Relaxed structures: In0.0625Al0.4375Ga0.5Sb/InAs0.25Sb0.75 on In0.25Al0.75Sb(001)

Each layer is strained to the substrate's lattice, and an alloy is one quasirandom cell.

A superlattice of the two layers (Al12As6Ga10In26Sb42), relaxed in r2SCAN:
96
Lattice="8.8459 0 0 0 8.8459 0 0 0 37.9712" pbc="T T T"
In 0.001 0.072 0.731
Al 0.024 4.328 0.686
Al 4.397 4.435 0.796
Ga 4.424 8.83 0.828
Sb 6.659 4.415 2.248
Sb 2.182 4.406 2.294
Sb 2.279 0.002 2.366
Sb 6.569 8.841 2.363
Al 2.224 2.22 3.842
Al 6.621 2.231 3.824
Al 2.199 6.614 3.818
Ga 6.644 6.605 3.801
Sb 4.428 2.221 5.349
Sb 8.841 2.199 5.33
Sb 4.436 6.615 5.305
Sb 8.831 6.635 5.327
Ga 4.431 4.431 6.822
Al 8.843 4.419 6.837
Ga 4.432 8.829 6.819
Ga 8.838 8.837 6.836
Sb 2.238 4.428 8.316
Sb 6.611 4.422 8.325
Sb 2.216 8.83 8.327
Sb 6.63 8.841 8.338
Al 2.232 2.217 9.829
Ga 6.611 2.218 9.823
Ga 2.232 6.62 9.823
Ga 6.615 6.623 9.823
Sb 8.832 2.296 11.288
Sb 8.844 6.553 11.276
Sb 4.436 2.202 11.367
Sb 4.427 6.637 11.354
Al 4.437 4.425 12.88
Al 8.83 4.432 12.884
In 0 8.84 12.875
Ga 4.431 8.836 12.862
Sb 2.216 4.426 14.378
Sb 6.628 4.438 14.436
Sb 2.313 8.843 14.448
Sb 6.54 8.839 14.459
Al 2.232 2.228 15.913
Al 2.243 6.619 15.923
Al 6.611 2.207 15.954
Ga 6.598 6.65 15.962
Sb 0.017 2.18 17.396
Sb 0.008 6.666 17.386
Sb 4.403 2.21 17.453
Sb 4.409 6.636 17.489
In 8.844 4.43 19.05
In 4.325 0.022 19.209
In 4.424 4.402 19.162
In 0.088 8.839 19.159
As 2.183 0.024 20.785
Sb 6.652 0.017 20.783
Sb 2.171 4.419 20.789
Sb 6.674 4.404 20.795
In 2.119 2.131 22.415
In 2.199 6.739 22.359
In 6.741 2.204 22.512
In 6.639 6.639 22.451
Sb 4.406 2.2 24.046
As 0.03 2.195 24.06
Sb 0.022 6.648 24.112
Sb 4.395 6.65 24.101
In 0.003 0.118 25.689
In 0.016 4.304 25.673
In 4.424 0.031 25.778
In 4.41 4.396 25.761
Sb 2.188 0.067 27.423
Sb 6.661 0.068 27.421
Sb 2.188 4.354 27.432
Sb 6.658 4.36 27.428
In 2.193 6.638 29.01
In 6.652 6.652 29.03
In 2.207 2.205 29.222
In 6.638 2.195 29.235
As 0.012 2.188 30.727
As 4.409 2.175 30.708
Sb 0.013 6.661 30.728
Sb 4.409 6.668 30.708
In 4.421 4.313 32.235
In 0.002 4.328 32.263
In 0.083 0.1 32.359
In 4.335 0.112 32.374
Sb 2.223 4.384 33.935
Sb 6.623 4.363 33.937
As 2.197 0.084 33.964
Sb 6.644 0.071 33.98
In 2.23 6.739 35.456
In 2.152 2.158 35.633
In 6.607 6.626 35.554
In 6.713 2.234 35.736
As 0.034 2.292 37.241
Sb 0.025 6.557 37.168
Sb 4.406 2.186 37.326
Sb 4.391 6.66 37.262
